Relaxed structures: amorphous As42Sb7S38Se13

A learned potential made each cell by melting and quenching, and DFT then relaxed it at 0 K.

A cell of the glass, with its volume free (As41S37Sb7Se13), relaxed in r2SCAN+rVV10:
98
Lattice="13.9263 0 0 0 13.9263 0 0 0 13.9263" pbc="T T T"
S 13.2 9.41 0.012
As 1.976 2.146 0.245
Se 8.868 3.723 0.322
As 0.976 12.933 0.376
Sb 5.071 12.991 0.487
S 10.611 0.682 0.591
As 9.283 6.034 0.894
S 13.36 4.334 1.008
S 2.319 7.895 0.961
S 0.114 1.065 1.097
S 3.827 10.929 1.126
Se 5.411 2.346 1.305
S 9.169 9.138 1.363
As 1.588 4.235 1.6
Se 5.643 6.172 1.68
As 12.78 6.422 1.834
As 10.326 2.535 1.88
S 6.997 12.544 1.945
S 0.561 11.718 2.233
Sb 10.615 10.741 2.518
Sb 7.144 10.129 2.564
As 6.96 3.525 2.78
As 10.694 5.572 2.913
As 1.448 8.332 2.994
As 2.765 11.598 3.001
Se 3.274 0.011 3.12
Se 8.664 1.835 3.451
S 1.685 2.986 3.641
S 0.365 6.369 3.585
Sb 0.623 0.669 3.711
S 12.001 9.044 3.664
Se 3.655 7.831 3.894
As 10.268 7.672 4.234
S 8.828 10.857 4.223
Se 12.095 2.069 4.446
S 5.806 2.744 4.665
Se 7.922 5.696 4.935
As 4.686 4.615 5.149
Sb 13.784 3.586 5.477
S 6.048 9.47 5.551
As 3.767 9.441 5.732
S 11.364 6.614 5.971
As 9.948 4.8 6.059
S 0.368 8.937 6.207
As 4.885 12.558 6.434
As 8.33 13.59 6.388
S 0.816 1.5 6.461
As 3.123 1.632 6.586
Sb 1.68 6.865 6.576
As 6.319 5.864 6.713
S 3.389 3.853 6.936
S 1.491 12.059 7.118
As 6.158 0.6 7.184
As 6.186 10.725 7.508
S 8.236 11.577 7.515
S 3.602 8.079 7.577
As 7.366 3.907 7.931
Se 9.71 0.701 8.038
As 0.836 10.11 8.106
S 9.264 5.125 8.192
As 3.324 12.567 8.382
Se 12.538 10.985 8.46
S 0.324 6.382 8.565
S 3.052 0.857 8.733
As 12.702 3.286 8.69
Sb 11.121 8.834 8.841
As 1.011 4.313 9.216
Se 6.304 0.38 9.543
S 12.946 1.19 9.509
As 4.692 3.604 10.022
As 8.618 13.623 9.967
S 6.832 4.362 10.101
S 9.901 10.427 10.272
S 3.64 5.596 10.514
As 7.893 9.445 10.633
S 12.232 7.729 10.805
As 11.854 4.046 10.94
S 9.178 1.324 11.435
S 8.699 7.467 11.385
As 1.939 8.417 11.382
As 0.295 4.689 11.546
Se 1.641 10.791 11.623
As 12.524 1.734 11.684
As 1.061 2.358 11.851
S 4.517 2.425 11.945
As 5.081 6.654 11.935
As 13.196 10.681 12.035
S 4.051 8.662 12.123
S 5.964 12.12 12.224
As 10.619 8.255 12.37
As 7.445 10.596 12.915
Se 9.481 11.933 13.05
S 13.01 12.668 13.105
As 5.842 3.687 13.3
As 8.672 0.241 13.434
S 11.053 6.248 13.373
As 0.556 7.615 13.474
As 4.196 5.433 13.923

A cell of the glass, with its volume free (As43S39Sb7Se13), relaxed in r2SCAN+rVV10:
102
Lattice="14.0691 0 0 0 14.0691 0 0 0 14.0691" pbc="T T T"
S 7.933 6.786 0.096
Se 0.329 9.868 0.173
As 10.083 7.373 0.629
S 9.033 11.808 0.734
As 1.971 2.398 0.928
As 2.511 9.747 1.152
As 13.609 1.879 1.32
S 6.762 2.026 1.466
Se 11 5.308 1.494
S 4.901 6.127 1.531
S 1.678 12.938 1.476
Se 6.106 9.582 1.679
Sb 10.039 13.736 1.869
As 6.813 7.267 1.991
Se 12.333 12.442 2.165
As 2.038 4.311 2.452
S 1.851 8.038 2.485
As 0.084 13.95 2.73
Se 9.869 8.499 2.773
Sb 8.652 2.606 2.916
As 5.502 3.223 2.911
S 6.414 12.711 2.865
As 13.59 3.619 3.13
As 4.676 13.956 3.448
S 7.233 4.494 3.632
S 2.551 2.756 4.055
As 9.947 6.48 4.083
S 11.538 3.386 4.296
S 9.564 11.865 4.258
S 13.769 6.135 4.428
Sb 3.296 8.505 4.428
S 7.852 1.273 4.912
As 5.659 1.703 4.931
S 3.649 6.104 4.94
As 0.554 2.615 5.089
S 6.764 9.739 5.052
Sb 7.26 12.196 5.143
S 3.934 12.526 5.117
As 13.908 11.815 5.243
As 12.483 13.879 5.345
As 11.925 6.829 5.577
S 8.581 6.92 5.851
S 1.393 8.817 5.989
As 8.692 9.166 6.095
As 2.338 13.881 6.085
As 10.652 12.381 6.178
As 11.791 4.42 6.306
As 0.195 4.822 6.256
Se 12.195 10.518 6.351
As 5.213 6.069 6.661
S 10.604 1.478 7.125
S 1.149 12.253 7.065
As 2.11 7.457 7.677
As 4.485 8.207 7.717
As 12.395 0.251 7.819
S 3.307 0.633 7.928
As 3.857 4.414 8.032
S 13.924 1.895 8.151
Sb 5.386 13.322 8.192
S 8.209 11.603 8.317
As 7.849 9.443 8.413
S 5.574 3.037 8.57
Sb 8.785 1.348 8.797
As 13.283 8.482 8.935
S 9.927 8.601 9.045
S 8.984 3.8 9.132
As 12.437 6.079 9.228
S 6.907 6.449 9.34
S 1.389 8.614 9.508
Se 4.398 11.339 9.567
As 12.754 2.962 9.96
S 3.575 5.538 9.976
As 4.933 7.36 10.004
S 0.031 4.817 10.053
As 10.609 10.399 10.236
Sb 6.871 4.188 10.322
Se 0.575 12.658 10.347
S 10.451 0.808 10.51
As 1.358 0.857 10.542
Se 6.036 0.205 10.571
S 12.581 9.345 10.915
As 6.24 11.912 11.092
As 11.225 6.665 11.365
S 13.605 1.759 11.676
Se 10.848 4.286 11.975
As 2.263 12.132 12.038
S 9.396 9.845 12.11
As 9.532 13.72 12.228
S 2.705 0.268 12.327
S 11.487 12.541 12.369
As 2.199 3.5 12.771
S 12.956 6.78 12.821
Se 4.567 3.385 13.228
Se 5.233 11.975 13.318
Se 2.162 5.853 13.407
As 4.568 5.856 13.392
S 3.486 8.785 13.362
As 5.612 9.577 13.417
As 12.482 4.744 13.672
As 10.766 10.84 13.651
As 0.467 12.241 13.762
S 10.068 1.12 13.867

A cell of the glass, with its volume free (As41S37Sb7Se13), relaxed in r2SCAN+rVV10:
98
Lattice="13.8265 0 0 0 13.8265 0 0 0 13.8265" pbc="T T T"
Se 6.768 5.994 0.289
S 0.554 7.744 0.277
Se 11.636 4.009 0.602
S 9.511 0.99 0.678
As 12.505 9.281 0.696
Se 2.311 13.403 0.738
S 12.899 0.061 0.788
As 3.277 5.861 0.914
S 4.986 11.038 0.902
Se 8.209 9.084 1.042
S 10.499 11.43 0.968
Sb 7.457 11.569 0.954
As 5.304 4.499 1.462
As 4.57 13.156 1.54
As 6.183 7.95 1.621
Se 1.758 4.158 1.724
As 10.913 2.136 2.01
S 0.048 10.493 2.054
S 11.541 7.921 2.216
Sb 12.499 12.414 2.786
Se 9.171 3.548 2.958
As 0.413 5.746 2.976
S 3.785 1.803 3.525
As 7.353 6.824 3.52
S 5.393 5.421 3.59
Se 7.473 11.733 3.609
S 0.928 13.223 3.746
As 7.468 0.287 3.783
As 0.21 2.247 3.934
Sb 10.265 9.232 3.951
S 13.129 4.337 4.345
Se 2.229 6.622 4.393
As 3.952 13.659 4.71
As 0.542 8.315 4.88
S 10.425 7.015 5.025
Se 9.486 0.491 5.089
As 2.386 2.761 5.086
As 9.975 2.888 5.111
Sb 6.279 3.382 5.089
S 6.92 8.168 5.138
S 1.841 10.131 5.292
S 12.14 10.346 5.277
As 6.058 0.452 5.828
S 12.961 1.419 5.771
As 3.849 9.329 5.925
As 0.4 13.345 5.919
S 8.372 3.951 6.286
As 2.543 0.757 6.547
As 9.041 7.417 6.814
S 9.16 9.728 6.788
Se 5.001 4.706 6.926
As 12.302 6.045 7.14
Se 4.048 11.448 7.145
As 6.366 12.134 7.075
As 0.048 7.99 7.294
As 11.326 10.14 7.422
S 11.095 12.408 7.742
As 1.963 6.549 7.891
S 3.578 8.173 7.924
Sb 0.901 3.23 7.981
As 4.684 2.932 8.54
S 10.778 7.046 8.468
S 13.295 4.961 8.925
S 6.004 13.141 9.088
As 7.832 0.69 9.309
S 0.467 12.459 9.273
S 11.896 1.186 9.516
S 2.825 3.717 9.551
As 7.949 5.104 9.576
S 7.117 7.231 9.567
As 1.519 9.485 9.799
As 8.345 11.206 9.828
As 12.042 12.706 9.793
As 0.224 1.612 10.054
As 1.653 7.098 10.331
As 5.981 3.818 10.509
S 10.024 9.857 10.547
S 8.968 13.204 10.803
As 10.95 4.683 10.868
S 3.105 13.765 10.921
S 7.029 1.9 11.058
As 3.954 6.564 11.149
As 3.431 10.296 11.217
S 6.849 10.366 11.312
S 13.678 9.826 11.36
As 1.027 13.018 11.433
Sb 8.256 8.349 11.516
S 8.847 4.943 11.656
S 0.028 3.056 11.831
Se 11.696 6.7 12.044
As 11.647 2.8 12.391
As 0.136 6.236 12.548
Se 4.192 8.44 12.62
As 1.462 10.861 12.623
S 3.247 4.965 12.659
Sb 3.368 1.344 12.952
As 10.985 13.257 13.569
S 5.577 0.552 13.702

A cell of the glass, with its volume free (As43S39Sb7Se13), relaxed in r2SCAN+rVV10:
102
Lattice="13.9944 0 0 0 13.9944 0 0 0 13.9944" pbc="T T T"
S 11.702 4.215 0.002
S 2.254 9.628 0.172
Se 13.542 7.032 0.605
S 6.647 11.585 0.644
Sb 2.323 13.823 0.592
As 0.885 3.35 0.702
Sb 13.062 9.727 0.776
As 4.996 2.32 0.9
As 6.138 5.294 0.901
S 12.622 12.398 1.035
S 10.559 9.352 1.31
S 7.234 1.98 1.402
Se 2.536 4.94 1.416
As 5.491 8.746 1.758
As 12.186 1.528 1.932
As 7.981 4 2.012
As 11.316 5.339 2.019
S 7.004 7.08 1.994
S 4.083 0.678 2.17
S 0.439 1.868 2.419
As 4.584 4.193 2.514
Sb 1.946 9.058 2.609
As 6.27 11.991 2.842
Se 3.078 11.382 2.874
S 3.896 7.675 3.018
As 10.736 3.189 3.176
As 12.519 12.06 3.191
Se 13.395 5.33 3.29
S 8.381 12.806 3.3
S 6.717 9.816 3.359
As 10.489 10.486 3.55
Se 11.75 0.252 3.924
S 7.191 3.833 4.135
S 9.646 6.476 4.308
S 12.108 9.07 4.356
As 7.686 0.381 4.834
As 12.525 3.66 4.802
S 1.504 13.755 5.049
As 2.97 12.003 5.252
As 8.101 5.482 5.462
S 3.968 2.569 5.76
As 9.997 11.68 5.929
As 13.816 12.514 5.915
S 5.966 13.374 5.88
As 4.579 5.843 5.975
Se 1.216 10.532 6.066
As 11.329 5.289 6.238
Sb 1.778 3.431 6.428
Se 8.08 10.411 6.539
As 9.477 0.028 6.586
S 2.391 5.827 6.594
Sb 11.21 8.516 6.595
S 9.493 4.097 6.733
S 4.428 9.538 6.879
As 5.36 3.737 7.061
As 5.578 7.641 7.476
Se 13.565 7.967 7.53
S 11.466 10.981 7.473
As 6.653 12.043 7.593
Se 12.666 4.374 8.158
S 8.217 13.465 8.326
As 0.07 13.236 8.377
S 13.054 1.205 8.452
S 3.554 12.478 8.643
S 2.15 2.776 8.789
S 8.937 6.916 8.991
Sb 3.113 10.027 8.985
As 4.162 3.634 9.322
As 12.746 6.508 9.264
S 4.41 7.068 9.311
As 10.981 0.888 9.403
Se 7.754 3.657 9.412
As 13.124 11.553 9.93
As 2.038 13.534 9.927
S 5.12 1.666 9.981
Sb 1.253 6.036 10.119
As 10.263 8.378 10.102
As 9.417 5.131 10.339
S 8.841 10.141 10.471
S 4.919 10.213 10.667
As 5.639 8.107 10.952
As 8.325 0.975 11.105
As 11.496 13.09 11.084
S 1.066 11.862 11.164
S 1.262 8.236 11.304
As 6.579 2.724 11.352
As 11.589 2.201 11.501
Se 7.216 12.887 11.66
S 0.42 4.639 11.967
S 12.951 0.475 12.132
S 8.284 5.906 12.137
Se 12.05 9.997 12.388
As 9.85 7.497 12.496
As 8.301 9.463 12.574
S 9.665 1.822 12.717
As 12.622 5.865 12.732
S 4.474 7.15 12.651
S 3.87 12.798 12.867
Se 2.133 1.96 13.149
As 2.256 7.524 13.215
As 10.083 10.888 13.622
As 5.889 13.466 13.593

A cell of the glass, with its volume free (As41S37Sb7Se13), relaxed in r2SCAN+rVV10:
98
Lattice="13.8891 0 0 0 13.8891 0 0 0 13.8891" pbc="T T T"
As 7.505 8.902 0.039
As 4.339 10.712 0.049
S 6.313 0.507 0.609
As 13.856 5.384 0.562
S 2.752 13.487 0.746
S 12.613 8.863 0.756
Se 7.757 11.235 0.765
Se 4.295 3.483 1.125
As 1.14 12.026 1.275
Se 12.833 0.959 1.485
S 3.527 9.312 1.646
Sb 8.499 0.629 1.84
S 12.044 5.73 1.882
S 6.677 8.239 2.019
Sb 7.593 5.96 2.163
As 5.438 1.67 2.331
As 0.482 2.692 2.367
As 4.851 5.412 2.41
As 1.642 6.105 2.657
As 12.258 7.814 2.691
Se 11.132 11.814 2.707
S 7.469 2.643 2.811
As 2.35 10.675 3.008
As 0.108 13.453 3.056
Sb 8.687 10.919 3.174
S 1.662 1.148 3.521
S 0.519 7.798 3.54
S 3.763 12.359 3.491
S 7.79 13.125 3.798
S 10.395 2.167 3.997
As 13.231 3.829 4.298
S 5.047 4.201 4.323
S 1.509 4.574 4.336
As 12.441 10.508 4.266
S 7.695 6.59 4.615
As 11.782 0.627 5.104
S 6.075 10.261 5.188
Sb 9.782 5.208 5.313
Se 4.128 7.278 5.267
As 8.726 1.734 5.521
As 4.532 11.919 5.589
S 5.373 1.188 5.718
As 5.789 5.67 5.821
S 10.948 9.745 5.801
As 13.599 2.105 6.021
Se 13.531 11.905 5.96
As 12.645 6.731 6.376
S 3.049 10.383 6.425
S 8.371 3.733 6.609
As 4.874 9.065 6.739
Se 10.305 0.665 7.045
As 3.838 2.223 7.086
Se 2.55 0.167 7.222
S 10.485 6.566 7.217
As 6.716 0.855 7.504
As 12.104 3.421 7.484
As 12.434 10.272 7.471
S 13.69 8.367 7.593
As 8.135 11.262 7.617
S 13.627 5.146 7.668
S 7.283 7.492 8.085
Se 6.267 12.559 8.476
S 5.324 2.055 8.813
As 12.909 0.377 9.063
As 10.057 11.773 9.17
As 7.639 9.444 9.269
As 1.513 0.22 9.395
As 5.922 6.22 9.39
S 12.796 2.585 9.487
S 2.785 3.746 9.496
Se 3.982 7.669 9.532
As 10.095 9.33 9.544
S 1.377 11.863 9.51
S 8.927 4.004 10.049
Sb 1.962 6.041 10.098
Sb 3.64 11.39 10.465
As 9.408 6.098 10.627
As 9.033 12.469 11.304
As 12.522 0.014 11.542
As 7.208 6.775 11.472
Se 12.605 11.511 11.465
S 4.068 13.612 11.483
S 10.239 0.444 11.568
As 3.495 3.374 11.643
S 13.556 7.46 11.724
S 10.11 9.138 11.821
As 12.568 5.425 11.993
Sb 8.062 3.065 12.112
S 2.748 5.404 12.374
S 2.585 10.419 12.469
As 2.042 13.759 12.513
Se 1.585 2.256 12.582
S 6.619 5.015 12.732
As 10.573 11.133 12.727
S 5.565 9.18 12.777
As 10.373 6.021 12.932
Se 10.112 3.691 13.544
As 0.539 7.767 13.829

A cell of the glass, with its volume free (As43S39Sb7Se13), relaxed in r2SCAN+rVV10:
102
Lattice="14.0442 0 0 0 14.0442 0 0 0 14.0442" pbc="T T T"
S 3.955 10.653 0.425
As 13.753 13.027 0.435
As 5.171 3.696 0.507
Se 4.97 6.164 0.494
S 13.806 4.848 0.58
As 0.965 9.26 0.632
S 8.222 1.184 1.101
As 12.098 3.45 1.088
As 8.603 6.808 1.178
Sb 7.151 12.905 1.187
S 13.017 8.464 1.263
As 10.563 0.386 1.38
S 1.695 13.203 1.351
As 8.779 9.273 1.493
As 12.064 10.402 1.952
Se 4.937 13.855 2.111
As 13.425 1.684 2.423
Se 6.631 8.95 2.62
As 1.581 10.663 2.623
S 10.15 12.823 2.681
Se 1.652 2.294 2.843
S 6.951 4.598 3.297
S 3.528 4.808 3.374
Se 11.856 4.779 3.537
Se 2.286 8.349 3.453
As 10.228 9.643 3.488
S 13.578 10.925 3.586
As 4.771 12.224 3.897
Sb 5.724 2.672 4.298
As 9.302 3.031 4.389
As 10.371 7.323 4.414
Se 7.13 12.199 4.411
As 1.65 4.122 4.463
As 12.827 2.811 4.569
As 12.823 6.768 4.624
Sb 5.367 5.931 4.71
As 7.26 9.82 4.787
S 7.781 1.42 4.908
S 11.009 1.606 5.133
S 4.048 13.885 5.268
As 1.208 8.73 5.535
S 5.154 9.404 5.532
S 2.136 10.786 6.037
S 9.226 4.402 6.172
As 2.681 2.713 6.27
S 5.565 4.123 6.361
As 13.089 12.496 6.369
As 11.646 10.418 6.535
As 0.941 0.975 6.641
S 12.88 5.901 6.681
Se 9.794 7.774 6.7
Se 2.71 7.218 6.78
As 4.244 12.969 7.329
S 7.614 13.711 7.547
As 5.658 9.463 7.731
S 9.913 11.328 7.728
S 6.451 7.33 7.825
As 0.866 11.548 7.78
Sb 9.507 2.659 7.871
As 5.722 0.82 8.026
As 11.689 7.191 8.088
S 12.759 9.233 8.107
As 11.939 13.819 8.109
S 13.408 1.519 8.223
As 2.967 4.295 8.154
As 2.115 13.675 8.356
As 3.272 8.878 8.479
S 0.896 4.496 9.135
S 11.203 3.737 9.344
S 7.843 3.706 9.415
As 7.204 12.412 9.368
S 3.467 2.477 9.499
As 10.565 11.212 9.901
S 12.485 12.442 9.936
As 6.158 7.001 10.011
S 3.883 7.409 10.071
S 5.862 0.053 10.184
Se 9.326 6.677 10.489
S 6.944 9.065 10.637
S 9.096 12.865 10.558
As 1.601 3.049 10.726
As 9.546 4.275 10.806
S 3.809 10.809 11.148
Se 12.845 7.356 11.742
Sb 11.883 0.826 11.859
As 3.107 4.643 11.935
As 10.558 7.707 12.315
As 13.742 5.139 12.401
Se 6.516 3.533 12.545
S 1.638 6.264 12.508
Sb 7.825 1.282 12.624
As 3.939 9.158 12.641
As 6.452 9.157 12.824
S 0.081 0.551 12.883
Se 0.385 11.038 13.007
S 6.203 13.519 12.996
S 11.293 2.885 13.073
Sb 2.875 12.324 13.054
As 6.95 6.724 13.311
S 10.68 13.328 13.393
S 3.121 3.253 13.712
S 10.396 6.202 13.983
